Relaxed structures from a DFT study of these cases:
- RuO4 adsorbed on a full inhibitor layer of butanal (bound by butanal → C4H7O* + ½ H2; 3.8 per nm²) on bare Ru(0001)
- the reaction [C4H6O]H* + RuO4 → [C4H6O]ORuO2(OH)* at a full inhibitor layer of butanal (bound by butanal → C4H7O* + ½ H2; 3.8 per nm²) on bare Ru(0001)
- the reaction RuO4 → RuO3* + O* at a full inhibitor layer of butanal (bound by butanal → C4H7O* + ½ H2; 3.8 per nm²) on bare Ru(0001)
- the reaction RuO4 → RuO4* (between the inhibitors) at a full inhibitor layer of butanal (bound by butanal → C4H7O* + ½ H2; 3.8 per nm²) on bare Ru(0001)
- RuO4 adsorbed on a full inhibitor layer of butanal (bound by butanal → C4H7O* + ½ H2; 3.8 per nm²), less one molecule per cell, on bare Ru(0001)
- the reaction RuO4 → RuO3* + O* at a full inhibitor layer of butanal (bound by butanal → C4H7O* + ½ H2; 3.8 per nm²), less one molecule per cell, on bare Ru(0001)

They can include metastable forms and reference structures, such as a clean host or a free molecule. Learned potentials proposed many of the starting structures, and made any amorphous part.

A slab (C24H42O10Ru101), relaxed in r2SCAN+rVV10 with the first 50 atoms held:
177
Lattice="13.485 0 0 -6.7425 11.6784 0 0 0 25" pbc="T T F"
Ru 0 1.557 6
Ru 2.697 1.557 6
Ru 5.394 1.557 6
Ru 8.091 1.557 6
Ru 10.788 1.557 6
Ru -1.349 3.893 6
Ru 1.348 3.893 6
Ru 4.045 3.893 6
Ru 6.742 3.893 6
Ru 9.439 3.893 6
Ru -2.697 6.229 6
Ru 0 6.229 6
Ru 2.697 6.229 6
Ru 5.394 6.229 6
Ru 8.091 6.229 6
Ru -4.046 8.564 6
Ru -1.349 8.564 6
Ru 1.348 8.564 6
Ru 4.045 8.564 6
Ru 6.742 8.564 6
Ru -5.394 10.9 6
Ru -2.697 10.9 6
Ru 0 10.9 6
Ru 2.697 10.9 6
Ru 5.394 10.9 6
Ru 1.348 0.779 8.126
Ru 4.045 0.779 8.126
Ru 6.742 0.779 8.126
Ru 9.439 0.779 8.126
Ru 12.136 0.779 8.126
Ru 0 3.114 8.126
Ru 2.697 3.114 8.126
Ru 5.394 3.114 8.126
Ru 8.091 3.114 8.126
Ru 10.788 3.114 8.126
Ru -1.349 5.45 8.126
Ru 1.348 5.45 8.126
Ru 4.045 5.45 8.126
Ru 6.742 5.45 8.126
Ru 9.439 5.45 8.126
Ru -2.697 7.786 8.126
Ru 0 7.786 8.126
Ru 2.697 7.786 8.126
Ru 5.394 7.786 8.126
Ru 8.091 7.786 8.126
Ru -4.046 10.121 8.126
Ru -1.349 10.121 8.126
Ru 1.348 10.121 8.126
Ru 4.045 10.121 8.126
Ru 6.742 10.121 8.126
Ru 2.686 1.559 10.232
Ru 5.398 1.551 10.248
Ru 8.085 1.56 10.242
Ru 10.801 1.553 10.224
Ru 9.438 3.878 10.245
Ru 5.394 6.214 10.246
Ru 8.07 6.236 10.237
Ru -1.349 8.558 10.236
Ru 4.041 8.564 10.245
Ru -2.69 10.881 10.231
Ru -0.013 10.907 10.247
Ru 2.692 10.892 10.231
Ru 5.387 10.899 10.244
Ru -0.003 1.561 10.265
Ru -1.346 3.882 10.269
Ru 1.348 3.89 10.261
Ru 4.042 3.885 10.257
Ru 6.73 3.89 10.296
Ru -2.7 6.236 10.262
Ru 0.005 6.217 10.256
Ru 2.684 6.231 10.266
Ru -4.055 8.556 10.274
Ru 1.344 8.555 10.256
Ru 6.746 8.552 10.251
Ru -5.409 10.894 10.263
Ru 4.006 0.727 12.305
Ru 9.399 0.735 12.335
Ru 1.357 0.769 12.297
Ru 6.772 0.786 12.298
Ru 12.15 0.788 12.275
Ru 2.758 3.109 12.303
Ru 5.328 3.098 12.333
Ru 8.144 3.108 12.292
Ru 10.727 3.111 12.315
Ru -1.373 5.438 12.274
Ru 1.318 5.431 12.338
Ru 4.039 5.447 12.282
Ru 9.43 5.453 12.276
Ru 0.014 7.768 12.304
Ru 2.707 7.801 12.313
Ru 8.097 7.767 12.34
Ru -4.066 10.109 12.286
Ru -1.317 10.115 12.301
Ru 1.355 10.12 12.266
Ru 6.67 10.135 12.322
Ru 4.097 10.159 12.274
Ru -0.026 3.093 12.379
Ru 6.719 5.415 12.384
Ru -2.669 7.759 12.364
Ru 5.315 7.76 12.365
O 3.907 2.758 14.128
O 9.453 2.862 14.112
H 3.16 8.51 14.123
O 5.237 9.989 14.085
C 2.839 0.56 14.206
H 1.867 1.129 14.228
C 7.982 6.1 14.219
H -0.253 7.981 14.201
C -1.29 8.519 14.177
H -4.035 10.006 14.245
C 8.38 0.654 14.283
H 7.385 1.17 14.318
H 8.954 5.508 14.265
O 8.083 7.411 14.344
C 4.077 7.851 14.277
O -1.247 9.817 14.327
C 3.972 1.425 14.361
C 9.507 1.533 14.365
O 1.014 5.201 14.352
C 5.242 8.669 14.391
C 0.841 3.903 14.5
H 1.231 10.198 14.487
C -0.415 3.254 14.571
C 6.797 5.389 14.576
H -1.177 5.905 14.555
C -2.373 7.671 14.562
H 12.379 1.203 14.749
H -1.285 3.899 14.673
H 1.724 3.338 14.818
H 3.559 5.781 14.8
H 7.452 3.364 14.91
H 6.035 6.077 14.918
C -3.966 10.911 14.926
H 4.799 1.102 14.994
H 10.358 1.206 14.962
H -3.216 8.169 15.034
H 6.069 8.349 15.027
H -2.822 5.641 15.148
C 1.681 11.038 15.064
C -1.987 6.345 15.163
H 2.727 10.761 15.231
C -0.54 1.954 15.329
C 3.78 6.748 15.28
H -6.095 10.861 15.327
H 5.799 3.706 15.4
C 6.813 4.111 15.377
H -3.013 10.733 15.429
H 0.448 1.522 15.481
H 1.704 7.309 15.523
H 4.639 6.581 15.932
C -5.151 10.769 15.87
C 2.589 7.153 16.144
H -0.133 11.388 16.202
H -5.133 9.788 16.348
C 0.914 11.139 16.379
H 11.304 2.634 16.589
C -1.454 6.478 16.589
H -0.579 7.132 16.618
H -5.113 11.54 16.642
C -1.201 2.16 16.69
H 2.809 8.077 16.686
C 7.307 4.365 16.803
H 8.348 4.7 16.798
O 2.307 2.214 16.901
H 2.364 6.368 16.865
H 0.95 10.195 16.925
H 8.087 0.243 17.009
H -1.16 5.504 16.984
H 12.155 1.209 17.21
O 5.044 1.8 17.194
O 4.018 4.391 17.213
H -2.215 6.901 17.249
H -0.575 2.802 17.314
H 6.705 5.129 17.3
H 7.241 3.451 17.395
Ru 3.726 2.777 17.676
O 3.529 2.679 19.358

A slab (C24H42O10Ru101), relaxed in r2SCAN+rVV10 with the first 50 atoms held:
177
Lattice="13.485 0 0 -6.7425 11.6784 0 0 0 25" pbc="T T F"
Ru 0 1.557 6
Ru 2.697 1.557 6
Ru 5.394 1.557 6
Ru 8.091 1.557 6
Ru 10.788 1.557 6
Ru -1.349 3.893 6
Ru 1.348 3.893 6
Ru 4.045 3.893 6
Ru 6.742 3.893 6
Ru 9.439 3.893 6
Ru -2.697 6.229 6
Ru 0 6.229 6
Ru 2.697 6.229 6
Ru 5.394 6.229 6
Ru 8.091 6.229 6
Ru -4.046 8.564 6
Ru -1.349 8.564 6
Ru 1.348 8.564 6
Ru 4.045 8.564 6
Ru 6.742 8.564 6
Ru -5.394 10.9 6
Ru -2.697 10.9 6
Ru 0 10.9 6
Ru 2.697 10.9 6
Ru 5.394 10.9 6
Ru 1.348 0.779 8.126
Ru 4.045 0.779 8.126
Ru 6.742 0.779 8.126
Ru 9.439 0.779 8.126
Ru 12.136 0.779 8.126
Ru 0 3.114 8.126
Ru 2.697 3.114 8.126
Ru 5.394 3.114 8.126
Ru 8.091 3.114 8.126
Ru 10.788 3.114 8.126
Ru -1.349 5.45 8.126
Ru 1.348 5.45 8.126
Ru 4.045 5.45 8.126
Ru 6.742 5.45 8.126
Ru 9.439 5.45 8.126
Ru -2.697 7.786 8.126
Ru 0 7.786 8.126
Ru 2.697 7.786 8.126
Ru 5.394 7.786 8.126
Ru 8.091 7.786 8.126
Ru -4.046 10.121 8.126
Ru -1.349 10.121 8.126
Ru 1.348 10.121 8.126
Ru 4.045 10.121 8.126
Ru 6.742 10.121 8.126
Ru 2.681 1.56 10.234
Ru 8.082 1.56 10.241
Ru 10.8 1.553 10.225
Ru 1.35 3.888 10.246
Ru 9.437 3.88 10.249
Ru 0.001 6.221 10.241
Ru 5.396 6.214 10.245
Ru 8.072 6.235 10.241
Ru -1.353 8.558 10.238
Ru 4.038 8.566 10.24
Ru -2.693 10.884 10.232
Ru -0.014 10.908 10.247
Ru 2.691 10.892 10.231
Ru 5.385 10.898 10.247
Ru -0.003 1.55 10.255
Ru 5.396 1.552 10.251
Ru -1.35 3.885 10.268
Ru 4.04 3.885 10.257
Ru 6.727 3.89 10.296
Ru -2.695 6.232 10.28
Ru 2.693 6.232 10.255
Ru -4.05 8.555 10.28
Ru 1.343 8.556 10.255
Ru 6.746 8.552 10.251
Ru -5.409 10.891 10.27
Ru 3.995 0.741 12.313
Ru 9.398 0.739 12.335
Ru 1.353 0.774 12.306
Ru 6.769 0.785 12.3
Ru 12.151 0.778 12.274
Ru 2.751 3.124 12.3
Ru 5.324 3.107 12.331
Ru 8.144 3.108 12.29
Ru 10.729 3.113 12.311
Ru -1.291 5.442 12.307
Ru 4.026 5.447 12.283
Ru 1.297 5.452 12.302
Ru 9.429 5.451 12.283
Ru 0.012 7.779 12.295
Ru 2.702 7.797 12.311
Ru 8.097 7.766 12.342
Ru -4.066 10.112 12.29
Ru -1.323 10.116 12.3
Ru 1.352 10.119 12.266
Ru 6.667 10.133 12.324
Ru 4.091 10.154 12.279
Ru -0.053 3.07 12.385
Ru 6.723 5.416 12.384
Ru -2.664 7.758 12.382
Ru 5.312 7.761 12.357
O 3.844 2.813 14.134
O 9.37 2.869 14.115
O 0.153 5.299 14.085
H 3.139 8.466 14.137
O 5.209 9.954 14.098
C 2.806 0.609 14.205
H 1.831 1.183 14.216
C 7.967 6.086 14.225
C -1.344 8.527 14.247
C 8.343 0.641 14.266
H 7.338 1.147 14.295
H 8.936 5.49 14.271
O 8.071 7.398 14.344
C 4.06 7.808 14.263
H -0.342 7.973 14.297
O -1.274 9.836 14.315
H -4.137 10.074 14.26
C 3.924 1.487 14.374
C 9.448 1.545 14.369
C 0.318 3.996 14.415
C 5.221 8.633 14.393
C -0.772 3.117 14.534
H 1.209 10.184 14.504
H -1.754 3.597 14.554
C 6.779 5.388 14.586
C -2.484 7.757 14.613
H 3.751 5.671 14.705
H 12.35 1.014 14.918
H 7.378 3.344 14.923
H 1.278 3.744 14.871
H 6.028 6.089 14.923
H -3.342 8.353 14.904
C -3.992 10.969 14.938
H 4.751 1.173 15.01
H 10.298 1.235 14.976
H 6.049 8.311 15.026
H -2.866 5.665 15.096
C 1.649 11.037 15.068
C 3.781 6.653 15.216
H 1.629 6.894 15.227
H 2.697 10.772 15.245
C -0.652 1.885 15.391
H 5.739 3.737 15.419
C 6.765 4.112 15.39
H -3.02 10.769 15.393
H -6.1 10.935 15.437
H 0.399 1.621 15.499
H -1.264 6.223 15.483
C -2.312 6.526 15.48
C 2.457 6.869 15.94
C -5.133 10.861 15.94
H 4.577 6.57 15.96
H -0.171 11.403 16.19
C 0.877 11.163 16.378
H 2.475 7.814 16.49
H -5.091 9.897 16.451
H 2.281 6.061 16.65
H 11.195 2.43 16.725
H -5.062 11.658 16.683
C 12.243 2.124 16.78
O 2.217 2.497 16.767
C 7.273 4.359 16.812
H 8.327 4.648 16.8
C -2.779 6.826 16.904
H -3.841 7.083 16.917
H 0.913 10.232 16.945
H 8.044 0.282 16.993
O 4.88 1.811 17.219
H -0.687 2.915 17.289
H 6.705 5.153 17.302
H -2.225 7.667 17.329
H 12.307 1.221 17.391
H 7.168 3.455 17.415
O 4.072 4.469 17.43
H -2.63 5.961 17.553
Ru 3.61 2.851 17.7
O 3.263 2.609 19.342

A slab (C24H42O10Ru101), relaxed in r2SCAN+rVV10 with the first 50 atoms held:
177
Lattice="13.485 0 0 -6.7425 11.6784 0 0 0 25" pbc="T T F"
Ru 0 1.557 6
Ru 2.697 1.557 6
Ru 5.394 1.557 6
Ru 8.091 1.557 6
Ru 10.788 1.557 6
Ru -1.349 3.893 6
Ru 1.348 3.893 6
Ru 4.045 3.893 6
Ru 6.742 3.893 6
Ru 9.439 3.893 6
Ru -2.697 6.229 6
Ru 0 6.229 6
Ru 2.697 6.229 6
Ru 5.394 6.229 6
Ru 8.091 6.229 6
Ru -4.046 8.564 6
Ru -1.349 8.564 6
Ru 1.348 8.564 6
Ru 4.045 8.564 6
Ru 6.742 8.564 6
Ru -5.394 10.9 6
Ru -2.697 10.9 6
Ru 0 10.9 6
Ru 2.697 10.9 6
Ru 5.394 10.9 6
Ru 1.348 0.779 8.126
Ru 4.045 0.779 8.126
Ru 6.742 0.779 8.126
Ru 9.439 0.779 8.126
Ru 12.136 0.779 8.126
Ru 0 3.114 8.126
Ru 2.697 3.114 8.126
Ru 5.394 3.114 8.126
Ru 8.091 3.114 8.126
Ru 10.788 3.114 8.126
Ru -1.349 5.45 8.126
Ru 1.348 5.45 8.126
Ru 4.045 5.45 8.126
Ru 6.742 5.45 8.126
Ru 9.439 5.45 8.126
Ru -2.697 7.786 8.126
Ru 0 7.786 8.126
Ru 2.697 7.786 8.126
Ru 5.394 7.786 8.126
Ru 8.091 7.786 8.126
Ru -4.046 10.121 8.126
Ru -1.349 10.121 8.126
Ru 1.348 10.121 8.126
Ru 4.045 10.121 8.126
Ru 6.742 10.121 8.126
Ru 2.685 1.557 10.242
Ru 5.399 1.55 10.247
Ru 8.077 1.561 10.237
Ru 10.807 1.554 10.234
Ru 4.048 3.885 10.244
Ru -0.008 6.211 10.226
Ru 5.397 6.209 10.249
Ru 8.073 6.228 10.242
Ru -1.36 8.559 10.233
Ru 1.343 8.552 10.244
Ru 4.034 8.567 10.24
Ru -2.698 10.882 10.231
Ru -0.018 10.915 10.244
Ru 2.703 10.882 10.23
Ru 5.386 10.898 10.229
Ru -0.006 1.552 10.271
Ru -1.35 3.88 10.27
Ru 1.342 3.896 10.273
Ru 6.723 3.897 10.296
Ru 9.436 3.879 10.251
Ru -2.703 6.235 10.27
Ru 2.701 6.223 10.267
Ru -4.046 8.554 10.271
Ru 6.746 8.556 10.251
Ru -5.391 10.891 10.253
Ru 3.99 0.72 12.335
Ru 9.39 0.74 12.307
Ru 12.143 0.733 12.291
Ru 1.369 0.775 12.299
Ru 6.759 0.79 12.296
Ru 2.75 3.089 12.28
Ru 5.33 3.083 12.334
Ru 8.133 3.106 12.295
Ru 10.721 3.109 12.307
Ru -1.303 5.437 12.281
Ru 9.429 5.448 12.289
Ru -0.013 7.78 12.267
Ru 5.359 7.78 12.308
Ru 8.095 7.775 12.334
Ru 2.638 7.861 12.327
Ru -4.075 10.101 12.283
Ru -1.331 10.114 12.29
Ru 1.347 10.13 12.253
Ru 4.08 10.129 12.286
Ru 6.697 10.136 12.28
Ru -0.079 3.061 12.417
Ru 4.037 5.408 12.401
Ru 6.713 5.408 12.394
Ru 1.27 5.454 12.406
Ru -2.681 7.764 12.389
O 2.696 5.246 13.871
O 5.509 10.645 13.972
O 3.974 2.815 14.109
O 9.398 2.828 14.122
O -0.083 5.379 14.08
H 8.995 5.517 14.225
C 7.998 6.093 14.207
O 5.073 7.78 14.197
C -1.333 8.478 14.224
C 2.891 0.642 14.28
C 8.394 0.593 14.262
H 7.389 1.085 14.335
H 1.924 1.218 14.258
C 9.5 1.498 14.344
O 8.067 7.403 14.332
O 2.386 7.825 14.261
H -0.367 7.889 14.303
O -1.21 9.795 14.293
C 4.03 1.499 14.38
C 0.174 4.101 14.438
H 1.235 10.123 14.379
C -0.82 3.128 14.582
H -1.851 3.486 14.578
C 6.842 5.368 14.614
C -2.531 7.814 14.62
H -4.479 10.276 14.625
Ru 3.718 6.617 14.749
H 10.384 1.183 14.902
H 1.155 3.947 14.889
H -3.306 8.516 14.912
H 4.877 1.172 14.99
H 7.551 3.372 15.022
H -2.16 5.7 14.999
H 6.11 6.078 14.98
H 2.788 10.621 15.023
C 1.743 10.932 14.954
H 12.555 1.039 15.124
C -3.895 11.074 15.131
H 6.559 9.328 15.157
C 5.802 10.106 15.192
H -2.879 10.694 15.235
H 5.848 3.664 15.377
C 6.85 4.1 15.425
C -0.55 1.983 15.519
C -2.502 6.594 15.52
H 0.531 1.852 15.619
H -3.526 6.404 15.845
O 4.052 6.129 16.336
C 5.219 10.468 16.336
C 1.083 10.933 16.33
H 0.024 11.186 16.25
H 4.46 11.246 16.328
H -5.585 11.533 16.434
H -0.575 6.92 16.474
C -4.517 11.323 16.506
H 11.245 2.379 16.832
C -1.626 6.826 16.753
H 1.163 9.947 16.792
C -1.154 2.259 16.896
C 7.211 4.405 16.881
H 2.716 0.49 16.995
H 8.231 4.792 16.954
H 5.917 7.814 17.005
H 1.57 11.664 16.981
H -4.393 10.444 17.141
H 7.378 8.787 17.152
H -0.745 3.178 17.321
H 6.532 5.15 17.302
H -1.921 7.738 17.28
H 7.146 3.503 17.494
H -1.717 5.99 17.451
H 12.541 1.438 17.584
C 6.402 8.59 17.599
C 5.538 9.844 17.66
H 4.593 9.604 18.161
H 6.017 10.592 18.308
H 6.568 8.196 18.602

A slab (C24H42O10Ru101), relaxed in r2SCAN+rVV10 with the first 50 atoms held:
177
Lattice="13.485 0 0 -6.7425 11.6784 0 0 0 25" pbc="T T F"
Ru 0 1.557 6
Ru 2.697 1.557 6
Ru 5.394 1.557 6
Ru 8.091 1.557 6
Ru 10.788 1.557 6
Ru -1.349 3.893 6
Ru 1.348 3.893 6
Ru 4.045 3.893 6
Ru 6.742 3.893 6
Ru 9.439 3.893 6
Ru -2.697 6.229 6
Ru 0 6.229 6
Ru 2.697 6.229 6
Ru 5.394 6.229 6
Ru 8.091 6.229 6
Ru -4.046 8.564 6
Ru -1.349 8.564 6
Ru 1.348 8.564 6
Ru 4.045 8.564 6
Ru 6.742 8.564 6
Ru -5.394 10.9 6
Ru -2.697 10.9 6
Ru 0 10.9 6
Ru 2.697 10.9 6
Ru 5.394 10.9 6
Ru 1.348 0.779 8.126
Ru 4.045 0.779 8.126
Ru 6.742 0.779 8.126
Ru 9.439 0.779 8.126
Ru 12.136 0.779 8.126
Ru 0 3.114 8.126
Ru 2.697 3.114 8.126
Ru 5.394 3.114 8.126
Ru 8.091 3.114 8.126
Ru 10.788 3.114 8.126
Ru -1.349 5.45 8.126
Ru 1.348 5.45 8.126
Ru 4.045 5.45 8.126
Ru 6.742 5.45 8.126
Ru 9.439 5.45 8.126
Ru -2.697 7.786 8.126
Ru 0 7.786 8.126
Ru 2.697 7.786 8.126
Ru 5.394 7.786 8.126
Ru 8.091 7.786 8.126
Ru -4.046 10.121 8.126
Ru -1.349 10.121 8.126
Ru 1.348 10.121 8.126
Ru 4.045 10.121 8.126
Ru 6.742 10.121 8.126
Ru -0.006 1.557 10.245
Ru 2.698 1.559 10.248
Ru 8.078 1.558 10.238
Ru 10.799 1.554 10.221
Ru 9.437 3.882 10.246
Ru -0.001 6.221 10.238
Ru 5.392 6.212 10.245
Ru 8.073 6.234 10.236
Ru -1.359 8.565 10.238
Ru 4.036 8.561 10.239
Ru -0.008 10.908 10.248
Ru 2.692 10.889 10.232
Ru 5.386 10.896 10.242
Ru 5.387 1.551 10.265
Ru -1.352 3.884 10.269
Ru 1.359 3.882 10.255
Ru 4.045 3.885 10.264
Ru 6.735 3.892 10.274
Ru -2.7 6.237 10.274
Ru 2.692 6.225 10.261
Ru 6.743 8.548 10.25
Ru -4.048 8.557 10.271
Ru 1.342 8.554 10.255
Ru -5.412 10.884 10.257
Ru -2.69 10.907 10.251
Ru 9.398 0.735 12.313
Ru 1.352 0.765 12.279
Ru 6.749 0.791 12.306
Ru 12.142 0.778 12.266
Ru 2.736 3.098 12.341
Ru 5.391 3.098 12.297
Ru 8.133 3.093 12.298
Ru 10.724 3.109 12.308
Ru -1.306 5.443 12.293
Ru 4.032 5.421 12.29
Ru 9.431 5.449 12.287
Ru 1.285 5.46 12.31
Ru 0.002 7.778 12.288
Ru 2.701 7.786 12.31
Ru 8.103 7.768 12.335
Ru -4.066 10.112 12.276
Ru -1.321 10.129 12.309
Ru 1.36 10.113 12.272
Ru 4.096 10.145 12.274
Ru 6.666 10.125 12.316
Ru 3.971 0.76 12.354
Ru -0.069 3.079 12.397
Ru 6.718 5.408 12.373
Ru 5.308 7.749 12.357
Ru -2.678 7.768 12.393
H 1.479 0.807 14.079
O 9.379 2.835 14.119
O 0.007 5.385 14.066
O 5.219 9.937 14.096
C 2.638 0.581 14.188
H 8.988 5.481 14.23
C 8.004 6.07 14.18
H 3.148 8.418 14.167
C -1.329 8.497 14.216
H -4.163 10.059 14.227
C 8.465 0.564 14.308
O 8.093 7.381 14.329
C 4.08 7.782 14.272
H -0.346 7.908 14.269
O -1.215 9.807 14.31
H 7.442 0.984 14.404
C 9.525 1.515 14.365
O 2.948 2.938 14.447
C 0.213 4.097 14.423
C 5.24 8.612 14.387
H 1.457 10.076 14.429
C -0.813 3.146 14.545
H -1.833 3.539 14.54
C 6.817 5.376 14.563
C -2.505 7.799 14.624
H 3.857 5.627 14.668
H 5.183 1.299 14.794
H 7.179 3.25 14.774
H 10.43 1.24 14.907
H 1.177 3.909 14.889
H 6.098 6.096 14.928
C -4.057 10.935 14.931
H 12.482 1.041 15.038
C 3.014 1.779 14.951
H -1.956 5.737 15.046
H 6.077 8.295 15.012
H -3.281 8.482 14.951
C 1.911 10.918 15.013
H 2.983 10.699 15.059
C 3.837 6.598 15.201
H 1.676 6.756 15.194
C 6.781 4.087 15.346
H -3.062 10.776 15.352
C -0.604 1.97 15.469
H 5.729 3.849 15.541
C -2.433 6.588 15.527
H -6.148 10.781 15.478
O 5.736 1.082 15.575
H 0.467 1.796 15.601
H -3.454 6.293 15.774
H 4.633 6.541 15.949
C 2.497 6.728 15.915
C -5.165 10.712 15.953
O 3.261 1.681 16.233
H 0.193 10.828 16.332
H -5.072 9.72 16.399
C 1.278 10.851 16.402
H 8.613 4.362 16.464
H 2.466 7.644 16.51
H 2.332 5.881 16.584
H -0.637 7.136 16.622
H 11.176 2.432 16.742
C 7.551 4.197 16.661
C -1.239 2.231 16.834
C -1.69 6.926 16.823
H -5.105 11.453 16.752
H 1.611 9.953 16.926
H 8.313 0.044 16.994
Ru 4.814 1.08 17.223
H 7.444 3.282 17.245
H -0.78 3.101 17.308
H 7.183 5.026 17.272
H -2.118 7.808 17.305
H 12.377 1.373 17.497
H -1.742 6.093 17.527
O -2.131 11.16 17.752
O 5.418 2.297 18.226

A slab (C24H42O10Ru101), relaxed in r2SCAN+rVV10 with the first 50 atoms held:
177
Lattice="13.485 0 0 -6.7425 11.6784 0 0 0 25" pbc="T T F"
Ru 0 1.557 6
Ru 2.697 1.557 6
Ru 5.394 1.557 6
Ru 8.091 1.557 6
Ru 10.788 1.557 6
Ru -1.349 3.893 6
Ru 1.348 3.893 6
Ru 4.045 3.893 6
Ru 6.742 3.893 6
Ru 9.439 3.893 6
Ru -2.697 6.229 6
Ru 0 6.229 6
Ru 2.697 6.229 6
Ru 5.394 6.229 6
Ru 8.091 6.229 6
Ru -4.046 8.564 6
Ru -1.349 8.564 6
Ru 1.348 8.564 6
Ru 4.045 8.564 6
Ru 6.742 8.564 6
Ru -5.394 10.9 6
Ru -2.697 10.9 6
Ru 0 10.9 6
Ru 2.697 10.9 6
Ru 5.394 10.9 6
Ru 1.348 0.779 8.126
Ru 4.045 0.779 8.126
Ru 6.742 0.779 8.126
Ru 9.439 0.779 8.126
Ru 12.136 0.779 8.126
Ru 0 3.114 8.126
Ru 2.697 3.114 8.126
Ru 5.394 3.114 8.126
Ru 8.091 3.114 8.126
Ru 10.788 3.114 8.126
Ru -1.349 5.45 8.126
Ru 1.348 5.45 8.126
Ru 4.045 5.45 8.126
Ru 6.742 5.45 8.126
Ru 9.439 5.45 8.126
Ru -2.697 7.786 8.126
Ru 0 7.786 8.126
Ru 2.697 7.786 8.126
Ru 5.394 7.786 8.126
Ru 8.091 7.786 8.126
Ru -4.046 10.121 8.126
Ru -1.349 10.121 8.126
Ru 1.348 10.121 8.126
Ru 4.045 10.121 8.126
Ru 6.742 10.121 8.126
Ru -0.005 1.554 10.249
Ru 2.696 1.558 10.246
Ru 8.082 1.558 10.237
Ru 10.798 1.551 10.225
Ru 9.439 3.882 10.244
Ru 0 6.22 10.239
Ru 5.39 6.214 10.246
Ru 8.074 6.237 10.236
Ru -1.359 8.564 10.237
Ru 4.036 8.563 10.242
Ru -2.69 10.904 10.248
Ru -0.009 10.909 10.246
Ru 2.689 10.89 10.233
Ru 5.385 10.896 10.245
Ru 5.387 1.553 10.255
Ru -1.35 3.883 10.268
Ru 1.36 3.882 10.256
Ru 4.042 3.888 10.264
Ru 6.733 3.893 10.272
Ru -2.698 6.235 10.276
Ru 2.692 6.228 10.263
Ru 6.744 8.549 10.253
Ru -4.049 8.556 10.274
Ru 1.341 8.555 10.254
Ru -5.412 10.884 10.261
Ru 9.394 0.734 12.333
Ru 1.358 0.767 12.286
Ru 3.986 0.753 12.335
Ru 6.75 0.794 12.306
Ru 12.143 0.778 12.271
Ru 2.737 3.1 12.335
Ru 5.39 3.104 12.291
Ru 8.137 3.104 12.283
Ru 10.727 3.108 12.308
Ru -1.301 5.439 12.295
Ru 4.03 5.426 12.291
Ru 9.429 5.45 12.283
Ru 1.288 5.458 12.31
Ru 0.002 7.776 12.287
Ru 2.7 7.794 12.314
Ru 8.099 7.764 12.342
Ru -4.065 10.11 12.281
Ru -1.323 10.123 12.306
Ru 1.354 10.114 12.268
Ru 6.664 10.127 12.322
Ru 4.091 10.151 12.28
Ru -0.063 3.076 12.391
Ru 6.717 5.407 12.369
Ru -2.68 7.761 12.395
Ru 5.306 7.754 12.357
H 1.586 0.865 14.11
O 9.369 2.862 14.109
O 0.034 5.365 14.072
H 3.146 8.465 14.149
O 5.221 9.952 14.096
C 2.708 0.546 14.169
H 8.945 5.454 14.247
C 7.968 6.047 14.201
C -1.341 8.451 14.205
H -4.172 10.022 14.246
C 8.342 0.636 14.267
H 7.336 1.139 14.29
O 8.063 7.359 14.336
C 4.067 7.808 14.27
H -0.356 7.865 14.258
O -1.23 9.763 14.304
C 9.45 1.538 14.365
O 3.04 2.897 14.437
C 0.237 4.077 14.427
C 5.232 8.63 14.392
C -0.794 3.132 14.545
H -1.811 3.531 14.543
H 1.236 10.169 14.498
C 6.777 5.351 14.563
C -2.512 7.753 14.625
H 3.788 5.666 14.701
C 3.286 1.712 14.825
H 7.334 3.286 14.823
H 1.204 3.876 14.885
H 6.038 6.053 14.924
C -4.002 10.91 14.923
H 12.469 1.025 15.001
H 10.305 1.231 14.97
H -2.042 5.655 14.961
H 6.062 8.305 15.021
H -3.287 8.431 14.966
C 1.636 11.035 15.073
C 3.797 6.646 15.216
H 1.641 6.841 15.2
H 5.695 3.695 15.311
C 6.733 4.047 15.316
H -3 10.74 15.316
H 2.677 10.786 15.303
C -0.594 1.938 15.446
C -2.445 6.514 15.494
H -6.078 10.851 15.541
H 0.476 1.747 15.567
H -3.465 6.26 15.786
O 4.006 1.51 15.909
C 2.46 6.831 15.924
H 4.587 6.574 15.967
C -5.083 10.78 15.99
H -0.248 11.357 16.07
C 0.791 11.153 16.339
H -0.568 6.934 16.505
H 2.446 7.776 16.475
H -5.01 9.814 16.493
H 2.291 6.018 16.631
H 11.211 2.415 16.749
H -4.981 11.57 16.739
C -1.207 2.185 16.824
C 7.225 4.215 16.754
H 8.293 4.45 16.761
C -1.617 6.761 16.756
H 0.812 10.227 16.916
H 7.905 0.287 16.969
O 4.117 4.273 17.244
H -0.712 3.028 17.311
H 7.07 3.299 17.329
H 6.689 5.016 17.265
H -1.983 7.633 17.304
Ru 3.598 2.67 17.425
H -1.664 5.898 17.423
H 12.401 1.312 17.466
H 5.239 0.969 17.637
O 2.011 2.278 17.886
O 4.889 1.597 18.289
